Relaxed crystal structures

Mg4TcIn8Sn3As16 (I-4m2), relaxed in r2SCAN+rVV10:
{"group": "I-4m2", "cell": {"a": 8.57, "c": 23.802}, "sites": [["Mg", "4e", 0, 0, 0.2525], ["Mg", "4f", 0, 0.5, 0.002], ["Tc", "2a", 0, 0, 0], ["In", "16j", 0.2471, 0.2472, 0.8767], ["Sn", "2b", 0, 0, 0.5], ["Sn", "2c", 0, 0.5, 0.25], ["Sn", "2d", 0, 0.5, 0.75], ["As", "8i", 0.2307, 0, 0.9432], ["As", "8i", 0.2471, 0, 0.1891], ["As", "8i", 0.2524, 0, 0.4393], ["As", "8i", 0.2521, 0, 0.6864]]}

Mg4CoIn7Sn4As16 (I-4), relaxed in r2SCAN+rVV10:
{"group": "I-4", "cell": {"a": 8.525, "c": 23.884}, "sites": [["Mg", "8g", 0.2438, 0.2465, 0.1222], ["Co", "2a", 0, 0, 0], ["In", "2b", 0, 0, 0.5], ["In", "2c", 0, 0.5, 0.25], ["In", "2d", 0, 0.5, 0.75], ["In", "4e", 0, 0, 0.2534], ["In", "4f", 0, 0.5, 0.0012], ["Sn", "8g", 0.2436, 0.7544, 0.1233], ["As", "8g", 0.0001, 0.7488, 0.5638], ["As", "8g", 0.0005, 0.7708, 0.0565], ["As", "8g", 0.0014, 0.7458, 0.3163], ["As", "8g", 0.0027, 0.7529, 0.8126]]}

Mg3VIn8Sn4As16 (Cm), relaxed in r2SCAN+rVV10:
{"group": "Cm", "cell": {"a": 25.456, "b": 8.551, "c": 8.605, "beta": 109.41}, "sites": [["Mg", "2a", 0, 0, 0], ["Mg", "2a", 0.2504, 0, 0.7509], ["Mg", "2a", 0.5004, 0, 0.5016], ["V", "2a", 0.7469, 0, 0.236], ["In", "4b", 0.1247, 0.2486, 0.8772], ["In", "4b", 0.1267, 0.2527, 0.3745], ["In", "4b", 0.3742, 0.2525, 0.1293], ["In", "4b", 0.3753, 0.2516, 0.6263], ["Sn", "2a", 0.0017, 0, 0.4994], ["Sn", "2a", 0.2503, 0, 0.2519], ["Sn", "2a", 0.4989, 0, 0.0016], ["Sn", "2a", 0.7514, 0, 0.7485], ["As", "2a", 0.189, 0, 0.4411], ["As", "2a", 0.1891, 0, 0.9403], ["As", "2a", 0.4374, 0, 0.1933], ["As", "2a", 0.4387, 0, 0.689], ["As", "2a", 0.6887, 0, 0.9366], ["As", "2a", 0.6934, 0, 0.4323], ["As", "2a", 0.9392, 0, 0.1895], ["As", "2a", 0.94, 0, 0.6894], ["As", "4b", 0.0613, 0.2498, 0.0642], ["As", "4b", 0.0632, 0.2527, 0.5627], ["As", "4b", 0.3094, 0.2614, 0.3151], ["As", "4b", 0.3126, 0.2488, 0.8153]]}

Mg4PdIn8Sn3As16 (I-4m2), relaxed in r2SCAN:
{"group": "I-4m2", "cell": {"a": 8.62, "c": 23.797}, "sites": [["Mg", "4e", 0, 0, 0.252], ["Mg", "4f", 0, 0.5, 0.0008], ["Pd", "2a", 0, 0, 0], ["In", "16j", 0.2442, 0.2481, 0.8773], ["Sn", "2b", 0, 0, 0.5], ["Sn", "2c", 0, 0.5, 0.25], ["Sn", "2d", 0, 0.5, 0.75], ["As", "8i", 0.2391, 0, 0.0551], ["As", "8i", 0.2473, 0, 0.8117], ["As", "8i", 0.2501, 0, 0.5617], ["As", "8i", 0.2526, 0, 0.3133]]}

Mg4NiIn8Sn3As16 (I-4m2), relaxed in r2SCAN+rVV10:
{"group": "I-4m2", "cell": {"a": 8.573, "c": 23.531}, "sites": [["Mg", "4e", 0, 0, 0.254], ["Mg", "4f", 0, 0.5, 0.003], ["Ni", "2a", 0, 0, 0], ["In", "16j", 0.2426, 0.2456, 0.1217], ["Sn", "2b", 0, 0, 0.5], ["Sn", "2c", 0, 0.5, 0.25], ["Sn", "2d", 0, 0.5, 0.75], ["As", "8i", 0.2271, 0, 0.9469], ["As", "8i", 0.2456, 0, 0.189], ["As", "8i", 0.253, 0, 0.4391], ["As", "8i", 0.2539, 0, 0.685]]}

Mg4ReIn8Sn3As16 (I-4m2), relaxed in r2SCAN+rVV10:
{"group": "I-4m2", "cell": {"a": 8.573, "c": 23.808}, "sites": [["Mg", "4e", 0, 0, 0.2523], ["Mg", "4f", 0, 0.5, 0.0018], ["Re", "2a", 0, 0, 0], ["In", "16j", 0.2473, 0.2475, 0.8766], ["Sn", "2b", 0, 0, 0.5], ["Sn", "2c", 0, 0.5, 0.25], ["Sn", "2d", 0, 0.5, 0.75], ["As", "8i", 0.2306, 0, 0.9434], ["As", "8i", 0.2472, 0, 0.189], ["As", "8i", 0.2523, 0, 0.4393], ["As", "8i", 0.252, 0, 0.6865]]}

Mg4RuIn8Sn3As16 (I-4m2), relaxed in r2SCAN+rVV10:
{"group": "I-4m2", "cell": {"a": 8.564, "c": 23.762}, "sites": [["Mg", "4e", 0, 0, 0.2538], ["Mg", "4f", 0, 0.5, 0.0013], ["Ru", "2a", 0, 0, 0], ["In", "16j", 0.2453, 0.2454, 0.8769], ["Sn", "2b", 0, 0, 0.5], ["Sn", "2c", 0, 0.5, 0.25], ["Sn", "2d", 0, 0.5, 0.75], ["As", "8i", 0.2293, 0, 0.9444], ["As", "8i", 0.2461, 0, 0.1896], ["As", "8i", 0.2522, 0, 0.4389], ["As", "8i", 0.2535, 0, 0.6855]]}

Mg3TiIn8Sn4As16 (I-4m2), relaxed in r2SCAN+rVV10:
{"group": "I-4m2", "cell": {"a": 8.586, "c": 24.063}, "sites": [["Mg", "2a", 0, 0, 0], ["Mg", "2b", 0, 0, 0.5], ["Mg", "2c", 0, 0.5, 0.25], ["Ti", "2d", 0, 0.5, 0.75], ["In", "16j", 0.2489, 0.2501, 0.625], ["Sn", "4e", 0, 0, 0.2503], ["Sn", "4f", 0, 0.5, 0.0006], ["As", "8i", 0.2483, 0, 0.9381], ["As", "8i", 0.2495, 0, 0.439], ["As", "8i", 0.251, 0, 0.6883], ["As", "8i", 0.2546, 0, 0.1894]]}

Mg4RuIn8Sn3As16 (I-4m2), relaxed in HSEsol:
{"group": "I-4m2", "cell": {"a": 8.524, "c": 23.622}, "sites": [["Mg", "4e", 0, 0, 0.2539], ["Mg", "4f", 0, 0.5, 0.0013], ["Ru", "2a", 0, 0, 0], ["In", "16j", 0.2452, 0.2457, 0.8769], ["Sn", "2b", 0, 0, 0.5], ["Sn", "2c", 0, 0.5, 0.25], ["Sn", "2d", 0, 0.5, 0.75], ["As", "8i", 0.2282, 0, 0.9441], ["As", "8i", 0.2471, 0, 0.1894], ["As", "8i", 0.2511, 0, 0.4387], ["As", "8i", 0.2547, 0, 0.6853]]}
